Relaxed structures: P-3m1 Ni2In3(01-11) on F-43m InSb(100)

3 cells of Ni2In3(01-11) on 4 of InSb(100), with [1-101] along [01-1]; the film is strained by +0.6% and −0.6% in the plane and +0.2% along its normal. The learned potential PET-MAD placed the film on the substrate, for up to three pairs of terminations. DFT then relaxed up to 6 Å on each side of the interface, with the rest of the substrate held and the rest of the film rigid, and the same atoms of each slab alone.

The interface (64 In, 24 Ni and 28 Sb atoms), relaxed in r2SCAN+rVV10:
116
Lattice="0 9.2313 0 -9.2313 0 0 0 0 46.08" pbc="T T F"
In -6.904 2.287 6.605
Sb -4.215 2.307 6.582
Sb -0.364 2.307 6.58
Sb -8.83 6.923 6.582
Sb -4.979 6.922 6.58
In -2.288 6.902 6.605
In -9.229 4.613 8.275
In -4.61 4.614 8.277
In -9.226 9.23 8.277
In -4.613 9.229 8.275
Sb -6.919 0.013 9.934
Sb -6.92 4.602 9.931
Sb -2.303 4.629 9.934
Sb -2.304 9.218 9.931
In -6.923 2.308 11.548
In -2.308 2.308 11.548
In -6.923 6.923 11.548
In -2.308 6.923 11.548
Sb -4.616 2.308 13.18
Sb 0 2.308 13.18
Sb -4.616 6.923 13.18
Sb 0 6.923 13.18
In -4.616 0 14.811
In 0 0 14.811
In -4.616 4.616 14.811
In 0 4.616 14.811
Sb -6.923 0 16.443
Sb -2.308 0 16.443
Sb -6.923 4.616 16.443
Sb -2.308 4.616 16.443
In -6.923 2.308 18.075
In -2.308 2.308 18.075
In -6.923 6.923 18.075
In -2.308 6.923 18.075
Sb -4.616 2.308 19.707
Sb 0 2.308 19.707
Sb -4.616 6.923 19.707
Sb 0 6.923 19.707
In -4.616 0 21.339
In 0 0 21.339
In -4.616 4.616 21.339
In 0 4.616 21.339
Sb -6.909 9.199 22.92
Sb -2.325 0.015 22.989
Sb -6.935 4.521 22.957
Sb -2.284 4.553 22.999
In -7.071 6.868 24.482
In -6.84 2.211 24.611
In -2.532 6.892 24.579
In -2.087 2.279 24.732
Sb -0.091 7.524 26.019
Sb -4.524 2.363 26.227
Sb -4.872 6.611 26.269
Sb -8.977 2.348 26.515
In -0.703 5.094 27.29
In -3.882 9.062 27.402
In -4.728 4.4 28.382
In -7.884 7.738 28.529
In -1.748 1.591 28.709
Ni -5.249 7.265 28.812
Ni -8.412 1.147 28.916
Ni -2.134 4.167 29.177
In -5.918 0.627 29.366
In -2.764 6.608 29.424
In -8.829 3.565 29.592
Ni -3.363 9.107 29.979
Ni -0.27 6.04 30.061
Ni -6.373 3.031 30.168
In -6.755 5.647 30.3
In -0.638 8.713 30.403
In -3.733 2.66 30.532
In -4.878 7.622 31.489
In -7.921 1.454 31.573
In -1.721 4.584 31.712
Ni -5.215 1.09 31.937
Ni -8.216 4.232 32.047
Ni -2.122 7.259 31.952
In -2.716 0.508 32.505
In -8.828 6.713 32.509
In -5.766 3.602 32.58
Ni -6.355 6.1 33.132
Ni -3.264 3.01 33.2
Ni -0.213 9.184 33.164
In -0.549 2.639 33.529
In -3.68 5.779 33.519
In -6.708 8.803 33.51
In -4.791 1.516 34.669
In -7.868 4.593 34.669
In -1.714 7.67 34.669
Ni -2.086 1.139 35.012
Ni -5.163 4.216 35.012
Ni -8.24 7.294 35.012
In -8.824 0.558 35.634
In -2.669 3.635 35.634
In -5.747 6.712 35.634
Ni -0.151 3.076 36.198
Ni -3.228 6.153 36.198
Ni -6.305 9.23 36.198
In -6.705 2.679 36.56
In -0.551 5.756 36.56
In -3.628 8.833 36.56
In -1.64 1.586 37.719
In -4.717 4.663 37.719
In -7.794 7.74 37.719
Ni -8.179 1.198 38.112
Ni -2.025 4.275 38.112
Ni -5.102 7.352 38.112
In -5.791 0.51 38.926
In -8.868 3.587 38.926
In -2.714 6.664 38.926
Ni -3.22 0.005 39.073
Ni -6.298 3.083 39.073
Ni -0.143 6.16 39.073
In -3.703 2.601 39.556
In -6.78 5.678 39.556
In -0.625 8.755 39.556

The strained slab of P-3m1 Ni2In3(01-11) alone (36 In and 24 Ni atoms), relaxed in r2SCAN+rVV10:
60
Lattice="0 9.2313 0 -9.2313 0 0 0 0 24" pbc="T T F"
In -5.189 3.016 6.585
In -8.266 6.094 6.586
In -2.113 9.171 6.586
Ni -2.582 2.546 7.01
Ni -5.659 5.624 7.009
Ni -8.736 8.701 7.01
In -0.023 2.028 7.164
In -3.1 5.105 7.163
In -6.176 8.184 7.162
Ni -6.869 1.337 7.983
Ni -0.715 4.414 7.983
Ni -3.791 7.491 7.982
In -4.187 0.942 8.358
In -7.265 4.018 8.356
In -1.11 7.095 8.357
In -2.2 2.931 9.516
In -5.278 6.008 9.515
In -8.354 9.084 9.516
Ni -8.744 2.539 9.888
Ni -2.591 5.616 9.888
Ni -5.668 8.693 9.889
In -6.239 1.968 10.443
In -0.084 5.045 10.443
In -3.162 8.121 10.443
Ni -3.743 1.386 11.085
Ni -6.82 4.463 11.085
Ni -0.666 7.541 11.085
In -1.036 1.017 11.432
In -4.113 4.095 11.432
In -7.19 7.171 11.432
In -8.332 2.956 12.578
In -2.178 6.033 12.578
In -5.255 9.11 12.578
Ni -5.627 2.579 12.92
Ni -8.704 5.656 12.92
Ni -2.55 8.733 12.92
In -3.133 1.997 13.542
In -6.21 5.074 13.542
In -0.056 8.151 13.542
Ni -0.615 1.438 14.106
Ni -3.692 4.516 14.106
Ni -6.769 7.593 14.106
In -7.169 1.041 14.469
In -1.015 4.119 14.469
In -4.092 7.196 14.469
In -5.181 3.026 15.627
In -8.258 6.103 15.627
In -2.104 9.18 15.627
Ni -2.489 2.637 16.021
Ni -5.566 5.714 16.021
Ni -8.643 8.791 16.021
In -0.101 1.949 16.834
In -3.178 5.027 16.834
In -6.255 8.104 16.834
Ni -6.762 1.445 16.981
Ni -0.607 4.522 16.981
Ni -3.684 7.599 16.981
In -4.167 0.963 17.464
In -7.244 4.04 17.464
In -1.089 7.117 17.464

The interface (64 In, 24 Ni and 28 Sb atoms), relaxed in r2SCAN+rVV10:
116
Lattice="0 9.2313 0 -9.2313 0 0 0 0 48" pbc="T T F"
Sb -9.226 2.305 6.554
Sb -4.61 6.92 6.554
In -9.227 0.554 8.661
In -9.225 4.045 8.665
In -4.611 5.17 8.661
In -4.609 8.661 8.665
Sb -6.917 0.003 10.19
Sb -2.305 0.004 10.192
Sb -6.92 4.62 10.192
Sb -2.301 4.619 10.19
In -2.329 2.313 11.849
In -6.944 6.929 11.849
In -6.903 2.314 11.85
In -2.288 6.929 11.85
Sb -4.616 2.308 13.472
Sb 0 2.308 13.472
Sb -4.616 6.923 13.472
Sb 0 6.923 13.472
In -4.616 0 15.104
In 0 0 15.104
In -4.616 4.616 15.104
In 0 4.616 15.104
Sb -6.923 0 16.736
Sb -2.308 0 16.736
Sb -6.923 4.616 16.736
Sb -2.308 4.616 16.736
In -6.923 2.308 18.368
In -2.308 2.308 18.368
In -6.923 6.923 18.368
In -2.308 6.923 18.368
Sb -4.616 2.308 20
Sb 0 2.308 20
Sb -4.616 6.923 20
Sb 0 6.923 20
In -4.616 0 21.632
In 0 0 21.632
In -4.616 4.616 21.632
In 0 4.616 21.632
Sb -6.923 0 23.264
Sb -2.308 0 23.264
Sb -6.923 4.616 23.264
Sb -2.308 4.616 23.264
In -6.81 2.261 24.933
In -2.348 2.338 24.922
In -2.403 6.904 24.891
In -6.901 6.962 24.878
Sb -9.229 2.001 26.444
Sb -0.033 6.796 26.394
Sb -4.659 6.99 26.612
Sb -4.573 2.542 26.678
In -8.325 4.416 27.677
In -4.348 0.11 28.204
In -0.24 8.916 28.244
In -5.519 4.887 28.352
Sb -6.979 0.948 29.377
Sb -1.357 4.037 29.447
In -2.355 9.079 30.298
In -8.331 6.026 30.461
In -5.171 2.961 30.668
Ni -8.735 8.678 30.761
Ni -5.742 5.478 30.915
Ni -2.615 2.543 31.041
In -6.134 8.022 31.18
In -3.225 5.203 31.265
In -0.188 1.877 31.386
Ni -6.925 1.285 31.96
Ni -0.747 4.428 32.009
Ni -3.779 7.533 32.086
In -1.127 7.187 32.303
In -4.1 0.928 32.438
In -7.319 4.013 32.384
In -5.317 5.967 33.503
In -8.349 8.99 33.473
In -2.235 2.958 33.578
Ni -8.752 2.516 33.91
Ni -2.597 5.655 33.892
Ni -5.671 8.661 33.854
In -6.263 1.928 34.445
In -0.097 5.056 34.448
In -3.185 8.105 34.516
Ni -3.762 1.391 35.123
Ni -6.834 4.444 35.104
Ni -0.676 7.533 35.089
In -1.032 0.989 35.432
In -4.144 4.094 35.453
In -7.194 7.158 35.453
In -8.348 2.935 36.597
In -2.193 6.012 36.597
In -5.271 9.089 36.597
Ni -5.643 2.558 36.94
Ni -8.72 5.635 36.94
Ni -2.566 8.712 36.94
In -3.149 1.976 37.562
In -6.226 5.053 37.562
In -0.072 8.131 37.562
Ni -0.631 1.418 38.126
Ni -3.708 4.495 38.126
Ni -6.785 7.572 38.126
In -7.185 1.021 38.489
In -1.031 4.098 38.489
In -4.108 7.175 38.489
In -5.197 3.005 39.647
In -8.274 6.082 39.647
In -2.12 9.159 39.647
Ni -2.504 2.616 40.041
Ni -5.581 5.694 40.041
Ni -8.659 8.771 40.041
In -0.117 1.929 40.854
In -3.194 5.006 40.854
In -6.271 8.083 40.854
Ni -6.777 1.424 41.001
Ni -0.623 4.501 41.001
Ni -3.7 7.578 41.001
In -4.182 0.942 41.484
In -7.259 4.019 41.484
In -1.105 7.096 41.484
